Relaxed surfaces of Cu2ZnSnSe4 (I-42m)

Miller indices refer to the conventional cell with roughly a = 5.6 Å, c = 11.3 Å. A slab's termination, or an adsorbate's site, needn't be the most stable one. Unless it was free, the lattice is the bulk crystal's, which may come from another functional.

A (001) slab (6 Cu, 12 Se, 3 Sn and 3 Zn atoms), relaxed in PBEsol:
24
Lattice="5.6626 0 0 0 5.6626 0 0 0 31.2248" pbc="T T F"
Cu 0 2.831 8.318
Se 4.046 1.299 8.397
Se 1.617 4.363 8.397
Zn 2.831 2.831 9.924
Sn 0 0 9.959
Se 1.472 1.485 11.505
Se 4.191 4.178 11.505
Cu 2.831 0 12.775
Cu 0 2.831 12.796
Se 4.303 1.354 14.074
Se 1.359 4.309 14.074
Zn 0 0 15.612
Sn 2.831 2.831 15.612
Se 1.359 1.354 17.151
Se 4.303 4.309 17.151
Cu 0 2.831 18.429
Cu 2.831 0 18.45
Se 4.191 1.485 19.72
Se 1.472 4.178 19.72
Sn 0 0 21.266
Zn 2.831 2.831 21.3
Se 1.617 1.299 22.828
Se 4.046 4.363 22.828
Cu 0 2.831 22.907

A (112) slab (8 Cu, 16 Se, 4 Sn and 4 Zn atoms), relaxed in PBEsol with the first 16 atoms held:
32
Lattice="6.9235 0 0 0 8.0081 0 0 0 24.9697" pbc="T T F"
Se 1.037 1.92 10.407
Se 1.037 6.088 10.407
Se 4.753 4.004 10.486
Se 4.658 0 10.621
Zn 2.292 0 11.297
Cu 5.754 2.002 11.297
Sn 2.292 4.004 11.297
Cu 5.754 6.006 11.297
Se 5.645 2.084 13.673
Se 5.645 5.924 13.673
Se 2.438 0 13.753
Se 2.342 4.004 13.887
Sn 6.9 0 14.563
Cu 3.438 2.002 14.563
Zn 6.9 4.004 14.563
Cu 3.438 6.006 14.563
Se 3.391 2.068 7.136
Se 3.391 5.94 7.136
Se 0.167 0 7.228
Se 0.071 4.004 7.375
Sn 4.642 0 7.995
Cu 1.148 2.025 7.998
Zn 4.656 4.004 7.967
Cu 1.148 5.983 7.998
Se 3.394 2.063 16.972
Se 6.888 4.004 17.012
Se 3.394 5.946 16.972
Zn 4.491 0 17.211
Se 6.905 0 17.22
Cu 1.107 2.019 17.219
Cu 1.107 5.989 17.219
Sn 4.607 4.004 18.412

A (102) slab (12 Cu, 24 Se, 6 Sn and 6 Zn atoms), relaxed in PBEsol:
48
Lattice="5.6626 0 0 0 15.9959 0 0 0 24.5395" pbc="T T F"
Se 4.161 1.941 7.144
Sn 0.102 4.041 7.143
Se 4.29 14.085 7.101
Se 4.108 6.053 7.243
Se 4.303 10.027 7.164
Cu 5.302 0.046 7.831
Cu 5.229 7.979 7.845
Zn 5.297 12.129 7.855
Cu 3.061 13.975 9.079
Se 1.591 15.911 9.114
Zn 2.922 2.044 9.198
Cu 2.896 5.878 9.248
Se 1.413 7.782 9.243
Sn 2.859 9.939 9.264
Se 1.476 3.999 9.428
Se 1.509 12.162 9.381
Se 4.345 5.933 11.152
Se 4.234 13.858 11.199
Sn 0.084 15.971 11.219
Se 4.253 2.098 11.299
Cu 0.036 3.986 11.318
Zn 0.059 7.97 11.291
Cu 0.059 11.989 11.269
Se 4.364 10.026 11.391
Se 1.533 11.923 13.149
Cu 2.867 1.967 13.221
Se 1.422 3.855 13.241
Zn 2.89 13.979 13.249
Sn 2.915 5.978 13.321
Se 1.403 8.091 13.341
Cu 2.89 9.96 13.271
Se 1.514 0.02 13.387
Se 4.307 1.954 15.112
Se 4.34 9.787 15.158
Cu 0.065 0.075 15.291
Zn 0.091 3.909 15.342
Sn 0.028 12.01 15.276
Se 4.244 14.167 15.297
Se 4.422 6.038 15.425
Cu 0.23 7.974 15.46
Cu 2.47 5.907 16.709
Zn 2.466 9.82 16.685
Cu 2.397 13.97 16.695
Se 1.277 15.896 17.297
Sn 2.934 1.912 17.397
Se 1.329 4.012 17.396
Se 1.458 7.864 17.439
Se 1.471 11.922 17.376

A (110) slab (6 Cu, 12 Se, 3 Sn and 3 Zn atoms), relaxed in PBEsol with the first 8 atoms held:
24
Lattice="6.9235 0 0 -2.2923 6.533 0 0 0 24.3724" pbc="T T F"
Sn 0 0 11.144
Se -0.05 2.591 11.144
Zn 2.316 3.267 11.144
Se 2.17 5.723 11.144
Cu 3.462 0 13.146
Se 3.571 2.376 13.064
Cu -1.146 3.267 13.146
Se -1.037 5.643 13.228
Sn 2.46 3.164 6.891
Se -0.146 2.578 7.067
Se 2.15 5.818 7.067
Zn 6.495 0.304 7.659
Se -1.054 5.655 9.041
Cu 3.484 0.019 9.104
Cu 5.767 3.239 9.104
Se 3.536 2.401 9.236
Se -0.102 2.396 15.103
Se 2.336 5.836 15.103
Sn 2.359 3.236 15.205
Zn -2.177 6.451 15.314
Cu 3.121 0.219 16.617
Cu 5.458 3.515 16.617
Se 3.541 2.398 17.292
Se -1.089 5.68 17.264

A (111) slab (12 Cu, 24 Se, 6 Sn and 6 Zn atoms), relaxed in PBEsol with the first 19 atoms held:
48
Lattice="8.0081 0 0 -4.004 11.9852 0 0 0 25.1654" pbc="T T F"
Zn 0 6.661 10.477
Sn 4.004 6.661 10.477
Se 4.004 2.147 10.914
Se 0 2.092 11.069
Cu 2.002 3.331 11.421
Cu 6.006 3.331 11.421
Se -2.084 10.535 11.85
Se 2.084 10.535 11.85
Zn 0 0 12.364
Sn 4.004 0 12.364
Se 0 7.471 12.801
Se 4.004 7.416 12.956
Cu -2.002 8.654 13.308
Cu 2.002 8.654 13.308
Se 2.084 3.873 13.737
Se 5.924 3.873 13.737
Sn 0 5.324 14.251
Zn 4.004 5.324 14.251
Se 0 0.809 14.688
Se 0 3.291 7.102
Se 4.004 3.267 7.192
Cu 2.003 3.99 8.008
Cu 6.005 3.99 8.008
Se -1.926 11.786 8.088
Se 1.926 11.786 8.088
Zn 4.004 1.275 8.531
Sn 0 1.202 8.596
Se 4.004 8.759 9.036
Se 0 8.678 9.206
Cu -1.975 9.888 9.539
Cu 1.975 9.888 9.539
Se 1.912 5.199 9.985
Se 6.096 5.199 9.985
Se 4.004 0.783 14.854
Cu 1.973 2.017 15.265
Cu 6.035 2.017 15.265
Zn 0 10.442 15.533
Se -2.059 9.281 15.636
Se 2.059 9.281 15.636
Cu -2 7.113 16.454
Cu 2 7.113 16.454
Se 4.004 5.957 16.595
Sn 4.004 10.962 16.638
Se 0 5.949 16.799
Zn 0 3.539 17.384
Se 2.027 2.351 17.607
Se 5.981 2.351 17.607
Sn 4.004 3.962 18.436

A (211) slab (10 Cu, 20 Se, 5 Sn and 5 Zn atoms), relaxed in PBEsol with the first 15 atoms held:
40
Lattice="6.9235 0 0 -0.0233 10.586 0 0 0 26.4303" pbc="T T F"
Se 2.242 2.135 11.102
Cu 3.438 8.314 11.464
Se 1.232 9.107 11.877
Sn 2.292 4.533 12.082
Se 6.755 5.283 12.389
Cu 1.146 0.752 12.7
Se 5.864 1.607 12.96
Zn 6.9 7.557 13.318
Se 4.534 8.183 13.573
Cu 5.754 3.776 13.935
Se 3.548 4.569 14.348
Sn 4.585 10.581 14.553
Se 2.147 0.745 14.86
Cu 3.438 6.8 15.171
Se 1.232 7.655 15.431
Se 2.095 3.855 7.282
Sn 4.077 2.187 7.567
Se 0.966 0.073 7.752
Se 6.767 6.737 8.491
Cu 3.064 10.531 8.492
Zn 1.943 5.648 8.801
Cu 1.268 2.205 8.851
Se 5.887 3.071 9.335
Sn 0.074 9.06 9.549
Se 4.551 9.866 10.076
Cu 5.845 5.315 10.155
Se 3.578 6.136 10.486
Zn 4.66 1.641 10.859
Zn 2.379 2.996 15.932
Se 6.865 3.599 16.04
Cu 1.235 9.793 16.491
Se 5.826 0.092 16.863
Cu 5.19 2.4 17.145
Sn 0.2 5.985 17.063
Se 4.62 6.692 17.284
Zn 4.229 9.02 17.64
Se 3.227 3.082 18.144
Cu 2.893 5.378 18.255
Se 2.109 9.297 18.648
Se 1.489 6.953 19.185

A (323) slab (16 Cu, 32 Se, 8 Sn and 8 Zn atoms), relaxed in PBEsol with the first 25 atoms held:
64
Lattice="10.586 0 0 -4.5129 11.803 0 0 0 25.5713" pbc="T T F"
Se 6.168 11.018 10.615
Cu 5.308 8.808 10.821
Se 6.674 0.628 10.939
Zn 1.53 10.066 11.184
Se 3.062 1.763 11.488
Cu -2.249 11.324 11.546
Se -0.759 3.248 11.693
Sn 9.072 0.779 11.909
Se 6.153 4.247 12.064
Cu 5.293 2.037 12.271
Se 2.145 5.661 12.388
Zn 1.514 3.296 12.633
Se -1.466 6.796 12.938
Cu 8.322 4.554 12.996
Se 5.299 8.281 13.143
Sn 4.543 5.812 13.358
Se 1.625 9.28 13.514
Cu 0.765 7.07 13.72
Se -2.383 10.694 13.838
Zn -3.014 8.329 14.083
Se 9.104 0.026 14.387
Cu 3.794 9.587 14.445
Se 5.284 1.511 14.592
Sn 0.015 10.845 14.808
Se 1.61 2.51 14.963
Se -3.153 10.62 6.769
Se 3.762 11.76 7.421
Se 4.508 0.851 7.768
Sn 4.286 9.264 7.82
Se 0.644 2.51 7.993
Zn -0.019 0.207 8.222
Cu 6.926 8.937 8.156
Cu -1.444 10.808 8.268
Se 7.597 3.404 8.506
Cu 6.685 1.243 8.638
Se 3.79 4.939 8.703
Sn 3 2.511 8.979
Se 0.147 5.926 9.099
Cu -0.844 3.788 9.354
Zn 6.008 4.745 9.632
Se 6.738 7.233 9.658
Cu 2.301 6.207 10.056
Se 3.037 8.492 10.06
Se -0.749 9.943 10.302
Sn -1.384 7.416 10.443
Cu 0.754 0.29 15.216
Se 8.334 3.824 15.284
Zn 7.501 1.528 15.639
Se 4.509 5.036 15.866
Cu 3.736 2.627 16.02
Cu 6.819 5.425 15.993
Se 0.768 6.352 16.022
Zn 3.047 6.916 16.398
Se 7.519 7.61 16.407
Cu -0.795 7.925 16.627
Sn 0.05 3.79 16.731
Se 3.791 9.137 16.819
Se -0.028 10.028 17.272
Cu 2.22 10.75 17.377
Se -3.811 11.757 17.569
Zn 3.044 0.183 17.672
Se 6.835 1.141 17.983
Se 4.511 1.993 18.168
Sn 6.192 9.198 18.179

A (323) slab (16 Cu, 32 Se, 8 Sn and 8 Zn atoms), relaxed in PBEsol with the first 24 atoms held:
64
Lattice="10.586 0 0 -4.5129 11.803 0 0 0 25.7287" pbc="T T F"
Se 2.145 5.661 10.734
Zn 1.514 3.296 10.979
Cu 8.322 4.554 11.341
Se -1.466 6.796 11.284
Se 5.299 8.281 11.488
Sn 4.543 5.812 11.704
Se 1.625 9.28 11.859
Cu 0.765 7.07 12.066
Se -2.383 10.694 12.183
Zn -3.014 8.329 12.428
Se 9.104 0.026 12.733
Cu 3.794 9.587 12.791
Se 5.284 1.511 12.938
Sn 0.015 10.845 13.153
Se 1.61 2.51 13.309
Cu 0.75 0.3 13.516
Se 8.188 3.924 13.633
Zn 7.557 1.559 13.878
Cu 3.779 2.817 14.24
Se 4.576 5.059 14.182
Se 0.756 6.544 14.387
Sn 0 4.075 14.603
Se 7.667 7.543 14.758
Cu 6.807 5.333 14.965
Se 3.882 5.028 6.988
Se 0.122 6.274 7.307
Sn 2.187 3.172 7.634
Se 6.776 7.482 7.757
Cu -0.06 4.32 8.402
Zn 5.693 5.483 8.429
Cu 2.302 6.23 8.362
Se 3.088 8.481 8.385
Se -0.727 10.063 8.57
Sn -1.465 7.639 8.809
Se 6.191 10.989 8.878
Cu 5.282 8.801 9.129
Se 6.689 0.577 9.191
Zn 1.571 9.989 9.442
Se 3.053 1.819 9.794
Cu -2.271 11.346 9.851
Sn 9.036 0.567 10.176
Se -0.791 3.113 10.183
Se 6.141 4.206 10.425
Cu 5.315 1.93 10.558
Se 3.683 8.871 15.059
Zn 3.008 6.493 15.508
Se 0.009 10.03 15.673
Cu -0.806 7.672 15.828
Cu 2.286 10.536 15.828
Se -3.838 11.532 15.879
Zn 3.017 0.027 16.213
Se 7.602 0.866 16.225
Sn 6.06 8.974 16.153
Cu 9.823 1.426 16.596
Se 3.739 2.244 16.578
Se 0.135 3.502 17.166
Se 6.71 4.574 17.234
Cu 2.466 4.072 17.278
Zn -1.609 5.154 17.539
Se 3.142 6.185 17.859
Cu 5.446 6.467 17.874
Sn 6.03 2.111 18.025
Se -1.283 7.415 18.141
Se 6.944 8.103 18.503
